Relaxed crystal structures

La16Pd15GeSb32 (I-42m), relaxed in r2SCAN+rVV10:
{"group": "I-42m", "cell": {"a": 12.622, "c": 20.562}, "sites": [["La", "8i", 0.1243, 0.1243, 0.3664], ["La", "8i", 0.1276, 0.1276, 0.8809], ["La", "16j", 0.1222, 0.377, 0.1242], ["Pd", "2a", 0, 0, 0], ["Pd", "4c", 0, 0.5, 0], ["Pd", "8f", 0.2579, 0, 0], ["Pd", "8g", 0.2149, 0, 0.5], ["Pd", "8i", 0.2378, 0.2378, 0.5038], ["Ge", "2b", 0, 0, 0.5], ["Sb", "4d", 0, 0.5, 0.25], ["Sb", "4e", 0, 0, 0.2418], ["Sb", "8i", 0.1256, 0.1256, 0.5921], ["Sb", "8i", 0.1284, 0.1284, 0.0672], ["Sb", "8i", 0.2471, 0.2471, 0.7491], ["Sb", "16j", 0.0038, 0.2508, 0.7539], ["Sb", "16j", 0.1199, 0.3666, 0.4317]]}

La4Pd3GeSb8 (P-42m), no spin, relaxed in r2SCAN+rVV10:
{"group": "P-42m", "cell": {"a": 6.247, "c": 10.445}, "sites": [["Ge", "1a", 0, 0, 0], ["Pd", "1d", 0.5, 0.5, 0], ["Pd", "2e", 0.5, 0, 0], ["Sb", "4n", 0.2562, 0.2562, 0.1565], ["La", "4n", 0.2444, 0.2444, 0.7465], ["Sb", "1c", 0, 0, 0.5], ["Sb", "1b", 0.5, 0.5, 0.5], ["Sb", "2f", 0.5, 0, 0.5]]}

La16Pd15ZnSb32 (I-42m), relaxed in r2SCAN+rVV10:
{"group": "I-42m", "cell": {"a": 12.695, "c": 20.316}, "sites": [["La", "8i", 0.1249, 0.1249, 0.123], ["La", "8i", 0.1246, 0.1246, 0.6262], ["La", "16j", 0.1243, 0.3734, 0.3755], ["Pd", "2a", 0, 0, 0], ["Pd", "4c", 0, 0.5, 0], ["Pd", "8f", 0.252, 0, 0], ["Pd", "8g", 0.2465, 0, 0.5], ["Pd", "8i", 0.2456, 0.2456, 0.5015], ["Zn", "2b", 0, 0, 0.5], ["Sb", "4d", 0, 0.5, 0.25], ["Sb", "4e", 0, 0, 0.248], ["Sb", "8i", 0.1241, 0.1241, 0.4228], ["Sb", "8i", 0.1267, 0.1267, 0.93], ["Sb", "8i", 0.2498, 0.2498, 0.2495], ["Sb", "16j", 0.0001, 0.2503, 0.2488], ["Sb", "16j", 0.1239, 0.375, 0.572]]}

La16MoPd15Sb32 (I-42m), relaxed in r2SCAN+rVV10:
{"group": "I-42m", "cell": {"a": 12.695, "c": 20.352}, "sites": [["La", "8i", 0.1245, 0.1245, 0.3769], ["La", "8i", 0.1286, 0.1286, 0.8718], ["La", "16j", 0.1238, 0.3751, 0.1243], ["Mo", "2a", 0, 0, 0], ["Pd", "2b", 0, 0, 0.5], ["Pd", "4c", 0, 0.5, 0], ["Pd", "8f", 0.2434, 0, 0], ["Pd", "8g", 0.2496, 0, 0.5], ["Pd", "8i", 0.2483, 0.2483, 0.0003], ["Sb", "4d", 0, 0.5, 0.25], ["Sb", "4e", 0, 0, 0.2512], ["Sb", "8i", 0.1215, 0.1215, 0.0744], ["Sb", "8i", 0.1261, 0.1261, 0.5721], ["Sb", "8i", 0.2482, 0.2482, 0.2494], ["Sb", "16j", 0.0003, 0.2504, 0.2512], ["Sb", "16j", 0.1243, 0.3751, 0.9281]]}

La16Pd15GeSb32 (I-42m), relaxed in r2SCAN:
{"group": "I-42m", "cell": {"a": 12.678, "c": 20.722}, "sites": [["La", "8i", 0.1242, 0.1242, 0.3659], ["La", "8i", 0.1277, 0.1277, 0.881], ["La", "16j", 0.1222, 0.377, 0.1244], ["Pd", "2a", 0, 0, 0], ["Pd", "4c", 0, 0.5, 0], ["Pd", "8f", 0.2581, 0, 0], ["Pd", "8g", 0.2129, 0, 0.5], ["Pd", "8i", 0.2376, 0.2376, 0.504], ["Ge", "2b", 0, 0, 0.5], ["Sb", "4d", 0, 0.5, 0.25], ["Sb", "4e", 0, 0, 0.2415], ["Sb", "8i", 0.1257, 0.1257, 0.5919], ["Sb", "8i", 0.1285, 0.1285, 0.0662], ["Sb", "8i", 0.2467, 0.2467, 0.7493], ["Sb", "16j", 0.0042, 0.2509, 0.7541], ["Sb", "16j", 0.1196, 0.3663, 0.4327]]}

La16Pd15SnSb32 (I-42m), relaxed in r2SCAN+rVV10:
{"group": "I-42m", "cell": {"a": 12.636, "c": 20.588}, "sites": [["La", "8i", 0.1246, 0.1246, 0.3661], ["La", "8i", 0.1271, 0.1271, 0.8806], ["La", "16j", 0.1218, 0.3769, 0.1244], ["Pd", "2a", 0, 0, 0], ["Pd", "4c", 0, 0.5, 0], ["Pd", "8f", 0.2573, 0, 0], ["Pd", "8g", 0.2225, 0, 0.5], ["Pd", "8i", 0.2386, 0.2386, 0.5027], ["Sn", "2b", 0, 0, 0.5], ["Sb", "4d", 0, 0.5, 0.25], ["Sb", "4e", 0, 0, 0.242], ["Sb", "8i", 0.1284, 0.1284, 0.0671], ["Sb", "8i", 0.1277, 0.1277, 0.5923], ["Sb", "8i", 0.247, 0.247, 0.7492], ["Sb", "16j", 0.0039, 0.2507, 0.7538], ["Sb", "16j", 0.1207, 0.3681, 0.4309]]}

La4Pd3SnSb8 (P-42m), no spin, relaxed in r2SCAN+rVV10:
{"group": "P-42m", "cell": {"a": 6.223, "c": 10.693}, "sites": [["Sn", "1a", 0, 0, 0], ["Pd", "1d", 0.5, 0.5, 0], ["Pd", "2e", 0.5, 0, 0], ["Sb", "4n", 0.263, 0.263, 0.1616], ["La", "4n", 0.2438, 0.2438, 0.7416], ["Sb", "1c", 0, 0, 0.5], ["Sb", "1b", 0.5, 0.5, 0.5], ["Sb", "2f", 0.5, 0, 0.5]]}

La16MgPd15Sb32 (I-42m), relaxed in r2SCAN+rVV10:
{"group": "I-42m", "cell": {"a": 12.668, "c": 20.468}, "sites": [["La", "8i", 0.1251, 0.1251, 0.1303], ["La", "8i", 0.1258, 0.1258, 0.6214], ["La", "16j", 0.1243, 0.374, 0.8752], ["Mg", "2a", 0, 0, 0], ["Pd", "2b", 0, 0, 0.5], ["Pd", "4c", 0, 0.5, 0], ["Pd", "8f", 0.2366, 0, 0], ["Pd", "8g", 0.2543, 0, 0.5], ["Pd", "8i", 0.2435, 0.2435, 0.0012], ["Sb", "4d", 0, 0.5, 0.25], ["Sb", "4e", 0, 0, 0.2548], ["Sb", "8i", 0.126, 0.126, 0.917], ["Sb", "8i", 0.1276, 0.1276, 0.4315], ["Sb", "8i", 0.2488, 0.2488, 0.7497], ["Sb", "16j", 0.0023, 0.2507, 0.7475], ["Sb", "16j", 0.1221, 0.3726, 0.0706]]}

La16Pd15AuSb32 (I-42m), relaxed in r2SCAN+rVV10:
{"group": "I-42m", "cell": {"a": 12.729, "c": 20.253}, "sites": [["La", "8i", 0.1242, 0.1242, 0.3755], ["La", "8i", 0.125, 0.125, 0.8759], ["La", "16j", 0.1248, 0.375, 0.6246], ["Pd", "2a", 0, 0, 0], ["Pd", "4c", 0, 0.5, 0], ["Pd", "8f", 0.251, 0, 0], ["Pd", "8g", 0.2497, 0, 0.5], ["Pd", "8i", 0.2486, 0.2486, 0.499], ["Au", "2b", 0, 0, 0.5], ["Sb", "4d", 0, 0.5, 0.25], ["Sb", "4e", 0, 0, 0.2493], ["Sb", "8i", 0.1256, 0.1256, 0.0711], ["Sb", "8i", 0.1275, 0.1275, 0.5762], ["Sb", "8i", 0.2497, 0.2497, 0.2503], ["Sb", "16j", 0, 0.25, 0.2497], ["Sb", "16j", 0.1246, 0.3749, 0.428]]}

La16TiPd15Sb32 (I-42m), relaxed in r2SCAN+rVV10:
{"group": "I-42m", "cell": {"a": 12.667, "c": 20.446}, "sites": [["La", "8i", 0.1247, 0.1247, 0.3782], ["La", "8i", 0.1274, 0.1274, 0.8697], ["La", "16j", 0.1238, 0.3729, 0.1247], ["Ti", "2a", 0, 0, 0], ["Pd", "2b", 0, 0, 0.5], ["Pd", "4c", 0, 0.5, 0], ["Pd", "8f", 0.2399, 0, 0], ["Pd", "8g", 0.2524, 0, 0.5], ["Pd", "8i", 0.2446, 0.2446, 0.9984], ["Sb", "4d", 0, 0.5, 0.25], ["Sb", "4e", 0, 0, 0.2534], ["Sb", "8i", 0.1225, 0.1225, 0.0791], ["Sb", "8i", 0.1276, 0.1276, 0.5696], ["Sb", "8i", 0.2484, 0.2484, 0.2501], ["Sb", "16j", 0.0008, 0.2505, 0.2524], ["Sb", "16j", 0.1231, 0.3746, 0.9284]]}

La16RePd15Sb32 (I-42m), relaxed in r2SCAN+rVV10:
{"group": "I-42m", "cell": {"a": 12.696, "c": 20.315}, "sites": [["La", "8i", 0.1247, 0.1247, 0.3766], ["La", "8i", 0.1284, 0.1284, 0.8727], ["La", "16j", 0.1237, 0.3761, 0.1242], ["Re", "2a", 0, 0, 0], ["Pd", "2b", 0, 0, 0.5], ["Pd", "4c", 0, 0.5, 0], ["Pd", "8f", 0.2423, 0, 0], ["Pd", "8g", 0.2494, 0, 0.5], ["Pd", "8i", 0.2479, 0.2479, 0.0018], ["Sb", "4d", 0, 0.5, 0.25], ["Sb", "4e", 0, 0, 0.2508], ["Sb", "8i", 0.1204, 0.1204, 0.0737], ["Sb", "8i", 0.1259, 0.1259, 0.5725], ["Sb", "8i", 0.248, 0.248, 0.2491], ["Sb", "16j", 0.0004, 0.2503, 0.2509], ["Sb", "16j", 0.1245, 0.3744, 0.9283]]}

La16OsPd15Sb32 (I-42m), relaxed in r2SCAN+rVV10:
{"group": "I-42m", "cell": {"a": 12.702, "c": 20.279}, "sites": [["La", "8i", 0.125, 0.125, 0.3765], ["La", "8i", 0.1275, 0.1275, 0.8734], ["La", "16j", 0.123, 0.376, 0.6241], ["Os", "2a", 0, 0, 0], ["Pd", "2b", 0, 0, 0.5], ["Pd", "4c", 0, 0.5, 0], ["Pd", "8f", 0.2408, 0, 0], ["Pd", "8g", 0.25, 0, 0.5], ["Pd", "8i", 0.2475, 0.2475, 0.0025], ["Sb", "4d", 0, 0.5, 0.25], ["Sb", "4e", 0, 0, 0.2506], ["Sb", "8i", 0.1209, 0.1209, 0.0736], ["Sb", "8i", 0.1256, 0.1256, 0.5726], ["Sb", "8i", 0.2482, 0.2482, 0.249], ["Sb", "16j", 0.001, 0.2503, 0.2505], ["Sb", "16j", 0.1242, 0.3734, 0.9285]]}
